Relaxed structures from a DFT study of a Si vacancy near the interface of Si4O5N2 on Si(001)

They can include metastable forms and reference structures, such as a clean host or a free molecule. Learned potentials proposed many of the starting structures, and made any amorphous part.

A periodic cell (H6N22O54Si153, charge +2), relaxed in r2SCAN:
235
Lattice="11.5491 0 0 0 11.5491 0 -0.5436 -0.5228 28.8671" pbc="T T T"
O 0.349 11.062 0.143
O 10.904 7.287 0.163
Si 4.647 11.289 0.228
Si 10.294 11.31 0.397
Si 9.342 3.848 0.542
Si 2.209 3.61 0.644
Si 4.6 8.063 0.697
Si 5.283 3.406 0.858
Si 9.444 7.432 0.982
Si 2.314 7.667 1.05
Si 1.738 11.263 0.986
O 5.073 9.733 1.121
O 5.614 6.965 1.351
Si 9.984 1.786 1.612
Si 5.224 1.183 2.002
Si 1.842 5.566 2.023
Si 9.529 9.575 1.962
Si 1.704 1.784 2.092
Si 5.573 5.487 2.198
Si 9.369 5.493 2.235
Si 1.838 9.475 2.437
Si 5.6 10.351 2.686
Si 11.418 5.564 3.409
Si 11.305 1.815 3.502
Si 3.657 5.57 3.543
Si 11.328 9.464 3.527
Si 7.688 9.742 3.487
Si 3.525 1.663 3.583
Si 7.481 5.428 3.581
Si 3.681 9.598 3.859
Si 11.36 7.493 4.815
Si 7.539 7.584 4.79
Si 7.555 0.198 4.903
Si 7.523 3.402 4.927
Si 3.696 3.639 4.881
Si 11.384 3.716 4.87
Si 3.721 7.506 4.928
Si 11.327 11.409 4.855
Si 3.576 -0.063 5.146
Si 1.755 3.673 6.241
Si 9.451 3.665 6.247
Si 1.732 7.545 6.206
Si 9.442 7.537 6.188
Si 5.662 7.554 6.231
Si 1.611 -0.101 6.337
Si 5.629 -0.07 6.271
Si 9.434 -0.067 6.263
Si 5.609 3.63 6.264
Si 1.75 5.623 7.585
Si 5.638 5.615 7.581
Si 9.428 5.629 7.584
Si 1.697 9.467 7.577
Si 5.613 9.496 7.574
Si 9.435 9.482 7.554
Si 1.709 1.802 7.666
Si 5.595 1.773 7.686
Si 9.495 1.793 7.677
Si 3.688 5.628 8.942
Si 3.643 9.5 8.897
Si 7.525 9.499 8.939
Si 11.349 9.494 8.945
Si -0.164 1.786 9.049
Si 3.651 1.751 8.987
Si 7.535 1.765 8.992
Si 7.529 5.617 8.971
Si 11.369 5.626 8.955
Si 3.65 -0.178 10.325
Si 3.675 3.683 10.302
Si 7.519 3.685 10.317
Si -0.179 7.583 10.298
Si 3.658 7.594 10.273
Si 7.52 7.578 10.296
Si -0.163 -0.168 10.367
Si 7.522 -0.159 10.357
Si -0.169 3.711 10.351
Si 9.452 7.604 11.646
Si 5.576 7.657 11.631
Si 1.767 -0.181 11.735
Si 5.561 -0.164 11.691
Si 9.454 -0.157 11.713
Si 9.433 3.65 11.654
Si 1.773 3.665 11.684
Si 5.592 3.687 11.661
Si 1.746 7.56 11.678
Si 9.471 5.618 12.869
Si 5.529 5.696 12.872
Si 5.56 1.756 13.041
Si 1.754 5.595 12.994
Si 1.749 1.751 13.092
Si 9.443 1.758 13.082
Si 1.809 9.451 13.111
Si 5.611 9.518 13.133
Si 9.444 9.489 13.094
Si 7.506 5.775 14.068
Si -0.222 5.435 14.268
Si 3.692 5.676 14.338
Si 7.477 1.719 14.401
Si -0.156 9.411 14.413
Si -0.185 1.698 14.463
Si 3.676 1.807 14.464
Si 7.551 9.621 14.533
Si 3.715 9.45 14.556
Si 7.317 3.852 15.301
Si -0.129 7.36 15.539
Si 7.517 7.548 15.609
Si -0.184 -0.252 15.822
Si 3.737 -0.108 15.837
Si -0.268 3.605 15.846
Si 3.61 3.803 15.765
Si 3.73 7.47 15.903
Si 7.619 -0.021 16.071
Si 9.062 3.848 16.758
Si 5.62 4.433 16.825
Si 9.48 7.081 16.779
Si 1.674 6.87 16.944
Si 1.746 0.161 17.038
H 1.722 1.66 17.04
Si 5.772 6.787 16.966
Si 1.696 4.364 17.074
Si 5.582 -0.057 17.332
N 9.293 5.421 17.4
Si 9.676 -0.055 17.484
O 8.302 2.753 17.792
O 1.346 7.83 18.24
O 5.365 10.089 18.219
N 5.655 1.325 18.447
O 6.04 3.936 18.367
N 9.771 7.623 18.416
O 10.245 1.114 18.517
O 1.974 3.689 18.548
O 6.276 6.955 18.518
O 9.454 10.223 18.469
Si 6.905 2.582 18.628
Si 9.713 5.991 18.937
Si 1.846 -0.073 19.372
O 11.148 5.425 19.441
Si 9.376 8.919 19.427
N 3.562 -0.125 19.624
O 3.404 8.645 19.554
Si 4.421 9.913 19.557
Si 1.797 8.357 19.695
Si 4.542 1.298 19.806
Si 7.142 7.024 19.889
Si 10.864 1.31 20.025
N 1.043 1.466 19.954
Si 1.921 3.016 20.027
N 7.793 8.631 20.023
O 7.413 2.285 20.126
N 8.492 5.881 20.104
N 1.179 9.974 20.058
N 3.482 2.509 20.565
O 1.354 7.081 20.687
O 7.539 -0.338 20.826
Si 0.454 5.674 20.805
O 10.363 9.005 20.766
O 5.396 9.667 20.823
O 10.575 -0.024 20.878
O 10.151 2.487 20.89
H 6.159 6.778 20.942
O 1.333 4.272 20.971
Si 6.999 9.707 21.076
Si -0.122 10.187 21.165
Si 7.044 1.154 21.254
N 5.362 1.152 21.37
Si 9.027 5.588 21.701
N 10.754 5.81 22.015
H 2.902 0.513 22.096
Si 3.863 1.62 22.073
O 8.615 4.115 22.223
Si 9.256 2.637 22.258
O 8.009 1.609 22.47
O 8.145 6.648 22.542
O 7.289 9.216 22.611
O 0.51 10.407 22.653
O 5.667 7.276 23.29
Si 7.238 7.742 23.276
O 3.868 2.1 23.64
O 10.188 2.423 23.558
H 1.315 4.708 23.681
Si 10.96 6.083 23.702
O 10.79 7.663 24.076
Si 0.983 10.885 24.146
O 3.213 7.954 24.216
H 7.066 4.353 24.335
N 0.864 5.381 24.287
O 2.485 -0.062 24.366
O 9.662 5.452 24.469
Si 4.702 7.397 24.574
O 0.034 0.525 24.681
Si 3.552 1.052 24.88
Si 10.464 1.65 24.94
N 7.848 7.683 24.883
N 0.863 9.434 25.044
N 7.129 4.893 25.189
O 4.932 0.297 25.282
Si 8.401 6.034 25.301
Si 10.896 8.714 25.307
O 4.615 5.956 25.355
Si 2.176 8.426 25.399
O 9.777 9.879 25.381
O 9.17 0.9 25.578
N 5.383 8.552 25.657
Si 1.359 5.513 25.928
N 7.246 10.501 25.94
O 10.951 2.759 26.006
Si 7.049 8.774 25.951
O 3.055 1.895 26.185
Si 5.746 5.095 26.168
O 1.802 7.045 26.16
Si 8.87 10.975 26.168
O 2.488 4.439 26.397
Si 5.904 -0.117 26.514
O 2.96 9.329 26.47
O 10.872 7.925 26.722
N 5.11 3.622 26.799
N 8.864 6.146 26.938
Si 3.414 3.261 27.016
N 0.014 5.269 26.983
Si 4.436 9.007 26.968
O 6.421 1.212 27.294
Si -0.374 3.636 27.327
Si 10.458 6.515 27.413
O 6.279 5.923 27.484
O 7.358 8.336 27.499
N 4.998 10.484 27.675
O 9.141 10.946 27.779
Si 6.102 2.687 27.902
Si 7.601 6.768 27.924
O 4.336 7.759 28.005
O 0.786 2.877 28.159
O 7.506 3.304 28.42
O 9.96 3.688 28.367
H 1.277 7.401 28.548
N 3.246 3.056 28.783
O 2.501 10.649 28.849

A periodic cell (H6N22O54Si153), relaxed in r2SCAN:
235
Lattice="11.5491 0 0 0 11.5491 0 -0.5436 -0.5228 28.8671" pbc="T T T"
O 10.899 7.262 0.178
O 0.329 11.24 0.191
Si 4.645 11.311 0.253
Si 10.252 11.441 0.445
Si 9.333 3.687 0.574
Si 2.242 3.589 0.663
Si 4.606 8.075 0.725
Si 5.33 3.4 0.877
Si 9.443 7.409 1.022
Si 1.736 11.347 1.015
Si 2.319 7.68 1.077
O 5.077 9.744 1.124
O 5.63 6.975 1.361
Si 9.368 1.629 1.781
Si 9.555 9.589 1.936
Si 5.297 1.186 2.019
Si 1.844 5.565 2.024
Si 1.729 1.825 2.169
Si 9.368 5.428 2.21
Si 5.597 5.487 2.203
Si 1.834 9.513 2.431
Si 5.643 10.362 2.689
Si 11.209 1.829 3.308
Si 11.407 5.554 3.405
Si 3.669 5.57 3.538
Si 11.325 9.481 3.531
Si 7.727 9.754 3.475
Si 3.581 1.677 3.564
Si 7.5 5.39 3.592
Si 3.699 9.617 3.844
Si 11.317 -0.06 4.781
Si 7.57 0.312 4.837
Si 11.359 3.66 4.807
Si 11.363 7.499 4.799
Si 7.547 7.574 4.774
Si 7.503 3.339 4.944
Si 3.716 3.641 4.883
Si 3.724 7.52 4.912
Si 3.592 -0.043 5.134
Si 5.658 -0.047 6.24
Si 9.442 -0.039 6.215
Si 1.737 3.665 6.194
Si 9.454 3.673 6.227
Si 1.73 7.545 6.191
Si 9.444 7.54 6.177
Si 5.666 7.562 6.218
Si 1.6 -0.088 6.285
Si 5.613 3.662 6.284
Si 1.692 9.488 7.544
Si 5.622 9.518 7.546
Si 9.431 9.511 7.513
Si 1.71 1.803 7.637
Si 1.743 5.615 7.557
Si 5.631 5.635 7.586
Si 9.433 5.628 7.569
Si 5.593 1.782 7.677
Si 9.498 1.801 7.657
Si 3.677 5.636 8.931
Si 11.369 5.632 8.942
Si 3.643 9.51 8.868
Si 7.532 9.506 8.919
Si 11.346 9.504 8.917
Si -0.16 1.79 9.029
Si 3.647 1.755 8.97
Si 7.539 1.772 8.978
Si 7.533 5.629 8.963
Si -0.163 -0.163 10.349
Si 3.647 -0.174 10.309
Si 7.523 -0.153 10.342
Si -0.168 3.715 10.337
Si 3.671 3.688 10.289
Si 7.52 3.692 10.306
Si -0.178 7.596 10.278
Si 3.649 7.607 10.255
Si 7.524 7.59 10.284
Si 5.59 3.692 11.649
Si 9.435 3.654 11.643
Si 9.456 7.608 11.634
Si 5.574 7.663 11.613
Si 1.766 -0.18 11.723
Si 5.56 -0.161 11.677
Si 9.455 -0.154 11.702
Si 1.772 3.669 11.675
Si 1.742 7.571 11.665
Si 9.472 5.623 12.86
Si 5.529 5.703 12.861
Si 5.558 1.759 13.03
Si 1.751 5.601 12.983
Si 1.746 1.754 13.082
Si 9.441 1.762 13.072
Si 1.805 9.457 13.106
Si 5.61 9.521 13.121
Si 9.446 9.491 13.086
Si 7.506 5.776 14.058
Si -0.221 5.44 14.262
Si 3.69 5.679 14.328
Si 7.475 1.722 14.393
Si -0.156 9.413 14.411
Si -0.187 1.701 14.456
Si 3.674 1.808 14.455
Si 3.715 9.452 14.547
Si 7.551 9.619 14.524
Si 7.319 3.855 15.298
Si -0.131 7.362 15.54
Si 7.519 7.547 15.605
Si -0.189 -0.248 15.822
Si 3.735 -0.107 15.832
Si -0.269 3.607 15.842
Si 3.609 3.805 15.758
Si 3.73 7.47 15.898
Si 7.616 -0.022 16.065
Si 9.062 3.849 16.754
Si 5.619 4.433 16.82
Si 9.48 7.081 16.779
Si 1.676 6.869 16.94
Si 1.744 0.16 17.036
Si 5.774 6.785 16.962
H 1.725 1.658 17.053
Si 1.696 4.362 17.07
Si 5.579 -0.058 17.325
N 9.292 5.421 17.406
Si 9.672 -0.055 17.485
O 8.302 2.755 17.794
O 1.35 7.826 18.244
O 5.363 10.09 18.221
N 5.653 1.323 18.448
O 6.037 3.934 18.367
N 9.771 7.622 18.421
O 10.237 1.11 18.529
O 6.281 6.953 18.519
O 9.453 10.223 18.475
Si 6.903 2.58 18.625
O 1.975 3.688 18.55
Si 9.712 5.99 18.941
Si 1.843 -0.077 19.37
Si 9.376 8.919 19.431
O 11.145 5.426 19.45
N 3.56 -0.128 19.627
O 3.405 8.643 19.561
Si 4.422 9.913 19.558
Si 1.797 8.352 19.698
Si 4.541 1.296 19.808
Si 7.143 7.022 19.891
Si 10.863 1.305 20.034
N 1.041 1.463 19.957
Si 1.92 3.013 20.027
N 7.793 8.631 20.028
O 7.412 2.28 20.125
N 8.493 5.881 20.111
N 1.179 9.969 20.063
N 3.479 2.503 20.57
O 1.354 7.078 20.692
O 7.54 -0.341 20.835
Si 0.45 5.671 20.817
O 10.363 9.004 20.771
O 5.397 9.668 20.824
O 10.58 -0.029 20.89
O 10.153 2.48 20.905
H 6.155 6.777 20.94
O 1.331 4.268 20.974
Si 7 9.702 21.085
Si -0.118 10.181 21.177
Si 7.045 1.153 21.256
N 5.362 1.15 21.37
Si 9.025 5.591 21.713
N 10.753 5.807 22.026
H 2.906 0.497 22.093
Si 3.861 1.607 22.079
O 8.615 4.113 22.224
Si 9.259 2.636 22.275
O 8.008 1.61 22.472
O 8.133 6.653 22.538
O 7.286 9.212 22.617
O 0.517 10.394 22.661
O 5.659 7.282 23.301
Si 7.232 7.74 23.296
O 3.864 2.085 23.642
O 10.188 2.423 23.575
H 1.252 4.632 23.725
Si 10.956 6.074 23.721
O 10.795 7.655 24.08
O 3.208 7.945 24.23
Si 0.981 10.872 24.164
H 7.06 4.347 24.339
N 0.852 5.359 24.304
O 2.483 -0.071 24.372
O 9.644 5.45 24.464
Si 4.699 7.393 24.596
O 0.031 0.519 24.678
Si 3.555 1.04 24.896
N 7.843 7.677 24.896
Si 10.457 1.639 24.962
N 0.857 9.42 25.057
N 7.119 4.894 25.188
O 4.934 0.28 25.277
Si 8.393 6.025 25.323
Si 10.888 8.699 25.327
O 4.612 5.946 25.357
Si 2.169 8.407 25.418
O 9.772 9.864 25.387
O 9.157 0.876 25.555
N 5.376 8.545 25.677
N 7.241 10.488 25.95
O 10.942 2.734 26.035
Si 1.346 5.482 25.956
Si 7.044 8.764 25.976
O 3.06 1.889 26.189
Si 5.742 5.085 26.18
O 1.785 7.021 26.159
Si 8.867 10.961 26.19
O 2.497 4.425 26.4
Si 5.9 -0.126 26.528
O 2.95 9.309 26.486
O 10.868 7.889 26.724
N 5.115 3.61 26.796
Si 3.425 3.25 27.041
N 0.004 5.231 27.008
N 8.86 6.127 26.952
Si 4.429 9.004 26.994
O 6.414 1.211 27.282
Si -0.368 3.59 27.381
Si 10.452 6.484 27.438
O 6.275 5.924 27.482
O 7.362 8.318 27.513
N 4.984 10.486 27.681
O 9.156 10.946 27.778
Si 6.136 2.693 27.908
Si 7.603 6.749 27.956
O 4.332 7.754 28.022
O 0.854 2.861 28.145
O 7.559 3.317 28.337
O 10.006 3.588 28.451
H 1.293 7.394 28.567
N 3.284 3.046 28.797
O 2.498 10.684 28.864

A periodic cell (H6N22O54Si153, charge -2), relaxed in r2SCAN:
235
Lattice="11.5491 0 0 0 11.5491 0 -0.5436 -0.5228 28.8671" pbc="T T T"
O 0.492 11.319 0.097
O 3.226 11.366 0.143
O 10.849 7.326 0.209
Si 10.411 11.362 0.359
Si 4.843 11.378 0.528
Si 9.249 3.756 0.587
Si 2.192 3.576 0.672
O 5.42 6.172 0.789
Si 4.81 7.671 0.815
Si 5.203 3.273 0.851
Si 1.846 11.362 1.031
Si 9.386 7.498 1.077
Si 2.453 7.613 1.121
Si 9.458 1.561 1.697
O 5.889 8.379 1.821
Si 9.48 9.743 1.912
Si 5.553 1.425 2.095
Si 5.552 5.173 2.12
Si 1.841 5.537 2.055
Si 1.785 1.818 2.212
Si 9.353 5.465 2.231
Si 5.661 9.976 2.219
Si 1.854 9.479 2.389
Si 7.62 11.473 2.584
Si 11.248 1.805 3.346
Si 11.401 5.553 3.409
Si 3.695 5.545 3.535
Si 11.3 9.481 3.456
Si 3.708 1.723 3.554
Si 7.453 5.27 3.573
Si 3.791 9.631 3.702
Si 7.504 7.43 4.637
Si 7.529 0.705 4.822
Si 11.343 3.663 4.82
Si 3.756 7.546 4.847
Si 11.325 7.512 4.775
Si 11.332 11.445 4.769
Si 3.727 3.65 4.919
Si 3.642 -0.058 5.036
Si 7.52 3.247 4.952
Si 9.399 -0.044 6.125
Si 1.742 7.547 6.119
Si 9.361 7.481 6.104
Si 1.654 -0.109 6.224
Si 5.678 -0.037 6.178
Si 1.735 3.66 6.195
Si 9.449 3.678 6.249
Si 5.704 7.495 6.162
Si 5.629 3.655 6.303
Si 9.394 9.486 7.418
Si 1.741 5.628 7.53
Si 1.705 9.473 7.496
Si 5.651 9.491 7.455
Si 1.718 1.774 7.604
Si 9.502 1.767 7.624
Si 5.613 5.631 7.589
Si 9.451 5.638 7.567
Si 5.584 1.758 7.666
Si 3.67 9.496 8.805
Si 11.325 9.491 8.836
Si 3.666 5.617 8.925
Si 7.534 5.626 8.943
Si 11.378 5.623 8.932
Si 7.529 9.495 8.873
Si 3.643 1.741 8.96
Si -0.155 1.761 8.997
Si 7.542 1.756 8.954
Si -0.178 7.602 10.241
Si 3.652 7.606 10.223
Si 7.523 -0.171 10.313
Si -0.155 3.694 10.31
Si 3.656 3.673 10.282
Si 7.523 3.683 10.28
Si 7.525 7.589 10.257
Si 3.648 11.348 10.278
Si -0.168 11.355 10.309
Si 9.441 3.645 11.617
Si 5.59 3.684 11.626
Si 1.742 7.576 11.633
Si 9.459 7.61 11.607
Si 5.575 7.659 11.588
Si 1.762 -0.201 11.693
Si 5.559 -0.169 11.653
Si 9.456 -0.166 11.675
Si 1.766 3.65 11.671
Si 9.477 5.62 12.833
Si 5.531 5.699 12.84
Si 5.555 1.751 13.01
Si 9.442 1.754 13.049
Si 1.748 5.601 12.957
Si 1.741 1.734 13.067
Si 1.8 9.449 13.092
Si 5.608 9.516 13.103
Si 9.446 9.487 13.07
Si 7.511 5.774 14.036
Si -0.22 5.447 14.246
Si 3.688 5.679 14.306
Si -0.191 1.698 14.444
Si 7.475 1.72 14.376
Si 3.67 1.802 14.44
Si -0.16 9.411 14.403
Si 3.713 9.451 14.532
Si 7.551 9.616 14.509
Si 7.325 3.856 15.283
Si -0.134 7.362 15.539
Si 7.523 7.544 15.592
Si 3.604 3.806 15.742
Si -0.194 -0.247 15.816
Si 3.732 -0.109 15.824
Si -0.27 3.611 15.829
Si 3.73 7.47 15.882
Si 7.613 -0.022 16.055
Si 9.061 3.856 16.748
Si 5.617 4.438 16.797
Si 9.479 7.081 16.782
Si 5.775 6.791 16.95
Si 1.678 6.876 16.934
Si 1.741 0.162 17.031
H 1.725 1.66 17.057
Si 1.695 4.367 17.062
Si 5.574 -0.053 17.317
N 9.279 5.424 17.42
Si 9.67 -0.051 17.478
O 8.298 2.757 17.787
O 1.361 7.834 18.244
O 5.356 10.101 18.225
O 6.032 3.943 18.35
N 5.645 1.332 18.441
N 9.763 7.629 18.426
O 10.233 1.109 18.535
O 6.278 6.966 18.511
O 9.459 10.231 18.477
Si 6.895 2.591 18.61
O 1.97 3.703 18.552
Si 9.691 6 18.955
Si 1.835 -0.065 19.367
Si 9.374 8.93 19.434
O 11.122 5.437 19.47
N 3.552 -0.113 19.627
O 3.402 8.658 19.579
Si 4.418 9.93 19.565
Si 1.792 8.364 19.703
Si 4.533 1.311 19.803
Si 7.127 7.051 19.893
Si 10.858 1.316 20.036
N 1.036 1.478 19.956
Si 1.912 3.03 20.03
N 7.786 8.656 20.025
O 7.398 2.308 20.115
N 8.473 5.913 20.128
N 1.173 9.981 20.069
N 3.473 2.517 20.57
O 1.341 7.091 20.694
O 7.543 -0.312 20.818
Si 0.428 5.688 20.835
O 10.358 9.024 20.777
O 5.399 9.695 20.827
O 10.591 -0.009 20.915
O 10.137 2.502 20.883
H 6.126 6.821 20.935
O 1.312 4.281 20.976
Si 7.004 9.732 21.086
Si 7.042 1.178 21.247
Si -0.115 10.192 21.199
N 5.36 1.161 21.359
Si 8.996 5.64 21.741
N 10.731 5.848 22.042
H 2.9 0.51 22.087
Si 3.863 1.614 22.081
O 8.6 4.146 22.219
Si 9.254 2.673 22.261
O 8.007 1.641 22.459
O 8.076 6.696 22.547
O 7.307 9.262 22.616
O 0.527 10.381 22.683
Si 7.212 7.806 23.335
O 5.622 7.426 23.365
O 10.205 2.472 23.541
O 3.898 2.079 23.639
Si 10.938 6.13 23.741
H 1.111 4.569 23.836
O 10.827 7.715 24.08
Si 0.997 10.897 24.184
N 0.821 5.403 24.33
O 3.203 8.08 24.331
O 2.507 -0.06 24.372
H 7.07 4.36 24.355
O 9.604 5.529 24.46
O 0.06 0.58 24.633
Si 4.686 7.505 24.692
Si 3.567 1.06 24.918
Si 10.479 1.689 24.934
N 7.821 7.738 24.928
N 0.866 9.488 25.136
N 7.085 4.949 25.174
Si 10.891 8.748 25.342
O 9.771 9.91 25.306
O 4.926 0.304 25.352
O 4.573 6.016 25.357
Si 8.358 6.078 25.353
O 9.174 0.921 25.497
Si 2.177 8.488 25.547
N 5.359 8.607 25.819
O 10.966 2.799 25.987
Si 1.298 5.531 25.994
Si 7.038 8.828 26.038
N 7.255 10.549 25.971
O 3.021 1.956 26.145
Si 8.891 11.006 26.146
Si 5.705 5.144 26.171
O 1.741 7.068 26.186
O 2.442 4.466 26.4
Si 5.921 -0.067 26.608
O 10.826 7.933 26.732
O 2.95 9.326 26.668
N 5.07 3.68 26.795
Si 3.381 3.297 27.04
N -0.045 5.264 27.046
N 8.839 6.156 26.973
O 6.478 1.316 27.247
Si 4.453 9.093 27.191
Si -0.427 3.611 27.383
O 6.268 6.058 27.392
Si 10.417 6.534 27.479
O 7.436 8.391 27.55
O 9.294 10.979 27.699
N 5.069 10.574 27.812
Si 6.058 2.75 27.93
Si 7.591 6.804 27.983
O 0.745 2.865 28.186
O 4.414 7.892 28.252
O 7.419 3.452 28.445
O 9.869 3.504 28.352
H 1.442 7.251 28.591
N 3.192 3.03 28.749

A periodic cell (H6N22O54Si153, charge -1, net moment 1 μB), relaxed in r2SCAN:
235
Lattice="11.5491 0 0 0 11.5491 0 -0.5436 -0.5228 28.8671" pbc="T T T"
O 3.049 11.21 0.005
O 10.912 7.274 0.175
O 0.331 11.245 0.199
Si 4.652 11.318 0.274
Si 10.252 11.453 0.463
Si 9.348 3.7 0.574
Si 2.247 3.592 0.679
Si 4.603 8.086 0.728
Si 5.338 3.4 0.899
Si 9.46 7.419 1.033
Si 1.739 11.351 1.024
Si 2.32 7.683 1.084
O 5.081 9.749 1.127
O 5.625 6.979 1.346
Si 9.357 1.655 1.763
Si 5.324 1.185 2.039
Si 1.845 5.568 2.034
Si 9.551 9.591 1.951
Si 1.735 1.825 2.186
Si 9.358 5.44 2.217
Si 5.613 5.503 2.213
Si 1.835 9.515 2.438
Si 5.668 10.353 2.707
Si 11.196 1.829 3.305
Si 11.401 5.553 3.408
Si 3.675 5.57 3.54
Si 11.326 9.478 3.535
Si 7.729 9.702 3.514
Si 3.596 1.673 3.576
Si 7.5 5.445 3.62
Si 3.705 9.616 3.845
Si 11.296 -0.063 4.785
Si 7.548 0.226 4.803
Si 7.494 3.361 4.828
Si 11.343 3.658 4.809
Si 11.356 7.496 4.805
Si 7.539 7.582 4.757
Si 3.724 3.643 4.891
Si 3.723 7.519 4.917
Si 3.596 -0.052 5.146
Si 5.668 -0.095 6.244
Si 9.407 -0.079 6.206
Si 1.731 3.662 6.185
Si 5.65 3.668 6.25
Si 9.406 3.68 6.189
Si 1.727 7.541 6.192
Si 9.431 7.535 6.178
Si 5.668 7.555 6.223
Si 1.591 -0.093 6.278
Si 1.686 9.483 7.546
Si 9.439 9.499 7.52
Si 1.704 1.799 7.629
Si 5.6 1.775 7.637
Si 9.473 1.794 7.614
Si 1.738 5.608 7.557
Si 5.622 5.618 7.578
Si 9.431 5.613 7.556
Si 5.601 9.499 7.563
Si 3.656 1.751 8.946
Si 3.674 5.632 8.928
Si 11.36 5.628 8.937
Si 3.631 9.494 8.879
Si 7.528 9.493 8.916
Si 11.344 9.488 8.924
Si 7.532 1.765 8.959
Si 11.366 1.785 9
Si 7.529 5.623 8.952
Si -0.171 -0.164 10.336
Si 3.643 -0.174 10.299
Si 7.518 -0.158 10.33
Si -0.176 3.704 10.322
Si 3.667 3.678 10.277
Si 7.514 3.683 10.292
Si -0.175 7.584 10.285
Si 3.635 7.594 10.264
Si 7.52 7.58 10.28
Si 9.428 3.646 11.633
Si 5.587 3.684 11.639
Si 9.452 7.6 11.632
Si 5.569 7.654 11.609
Si 1.76 -0.18 11.712
Si 5.556 -0.165 11.668
Si 9.45 -0.158 11.693
Si 1.765 3.659 11.662
Si 1.736 7.559 11.676
Si 9.469 5.613 12.856
Si 5.526 5.694 12.857
Si 5.554 1.753 13.023
Si 1.748 5.587 12.983
Si 1.741 1.75 13.077
Si 9.437 1.757 13.066
Si 1.799 9.456 13.102
Si 5.606 9.516 13.114
Si 9.442 9.487 13.08
Si 7.503 5.768 14.054
Si -0.225 5.433 14.26
Si 3.689 5.669 14.325
Si 7.471 1.718 14.389
Si 3.671 1.804 14.45
Si -0.161 9.412 14.408
Si -0.191 1.699 14.452
Si 3.711 9.449 14.542
Si 7.547 9.615 14.518
Si 7.317 3.85 15.299
Si -0.132 7.358 15.535
Si 7.518 7.543 15.601
Si -0.193 -0.249 15.821
Si 3.734 -0.11 15.829
Si -0.272 3.602 15.842
Si 3.608 3.798 15.759
Si 3.729 7.466 15.892
Si 7.614 -0.025 16.062
Si 9.061 3.848 16.753
Si 5.616 4.43 16.82
Si 9.48 7.079 16.776
Si 1.676 6.866 16.934
Si 1.743 0.159 17.032
Si 5.773 6.783 16.959
H 1.724 1.657 17.057
Si 1.694 4.358 17.067
Si 5.578 -0.058 17.322
N 9.289 5.42 17.408
Si 9.671 -0.053 17.484
O 8.302 2.756 17.799
O 1.353 7.822 18.242
O 5.362 10.091 18.222
O 6.035 3.934 18.37
N 9.771 7.622 18.421
O 10.234 1.11 18.535
N 5.651 1.322 18.45
O 6.281 6.953 18.518
O 9.457 10.224 18.478
Si 6.902 2.581 18.625
O 1.973 3.689 18.552
Si 9.71 5.99 18.941
Si 1.842 -0.077 19.365
Si 9.378 8.918 19.43
O 11.143 5.426 19.453
N 3.558 -0.127 19.63
O 3.405 8.644 19.564
Si 4.421 9.915 19.559
Si 1.797 8.352 19.695
Si 4.54 1.297 19.809
Si 7.144 7.024 19.89
Si 10.861 1.305 20.037
N 1.04 1.463 19.959
Si 1.919 3.014 20.028
N 7.794 8.633 20.027
O 7.41 2.283 20.126
N 8.494 5.884 20.113
N 1.178 9.969 20.058
N 3.478 2.504 20.572
O 1.354 7.078 20.691
O 7.54 -0.338 20.834
Si 0.449 5.672 20.818
O 10.365 9.004 20.772
O 5.398 9.67 20.823
O 10.58 -0.03 20.893
O 10.154 2.479 20.913
H 6.156 6.781 20.939
O 1.33 4.269 20.975
Si 7.001 9.704 21.085
Si -0.115 10.181 21.177
Si 7.044 1.156 21.257
N 5.362 1.151 21.371
Si 9.025 5.597 21.716
N 10.754 5.811 22.028
H 2.907 0.498 22.095
Si 3.862 1.608 22.082
O 8.614 4.118 22.223
Si 9.258 2.641 22.282
O 8.006 1.614 22.473
O 8.133 6.662 22.536
O 7.289 9.218 22.616
O 0.528 10.398 22.656
O 5.661 7.292 23.305
Si 7.235 7.748 23.302
O 3.868 2.089 23.642
O 10.179 2.434 23.586
H 1.254 4.643 23.724
Si 10.959 6.084 23.724
O 10.797 7.667 24.073
O 3.215 7.955 24.228
Si 0.986 10.88 24.163
H 7.067 4.353 24.347
N 0.859 5.372 24.302
O 2.485 -0.057 24.373
O 9.645 5.462 24.462
Si 4.704 7.402 24.605
O 0.03 0.527 24.663
Si 3.56 1.05 24.904
N 7.846 7.688 24.898
Si 10.463 1.647 24.972
N 0.861 9.428 25.052
N 7.123 4.905 25.192
O 4.938 0.287 25.282
Si 8.397 6.036 25.33
Si 10.891 8.709 25.325
O 4.619 5.953 25.36
Si 2.176 8.419 25.417
O 9.776 9.874 25.383
O 9.167 0.883 25.571
N 5.379 8.556 25.682
O 10.964 2.741 26.038
Si 1.357 5.492 25.957
Si 7.046 8.774 25.983
N 7.245 10.498 25.953
O 3.065 1.903 26.192
Si 5.748 5.093 26.191
O 1.797 7.032 26.156
Si 8.872 10.966 26.203
O 2.505 4.433 26.4
Si 5.903 -0.115 26.54
O 2.955 9.33 26.476
O 10.878 7.896 26.717
N 5.121 3.621 26.806
N 0.013 5.243 27.001
N 8.868 6.142 26.952
Si 4.43 9.019 27.001
Si 3.432 3.261 27.057
O 6.418 1.224 27.282
Si -0.358 3.604 27.387
Si 10.462 6.493 27.44
O 6.285 5.942 27.481
O 7.37 8.328 27.516
N 4.986 10.497 27.688
O 9.164 10.933 27.785
Si 6.143 2.703 27.927
Si 7.615 6.76 27.969
O 4.322 7.766 28.02
O 0.855 2.872 28.158
O 7.567 3.331 28.334
O 10.001 3.636 28.432
H 1.295 7.395 28.573
N 3.289 3.053 28.806
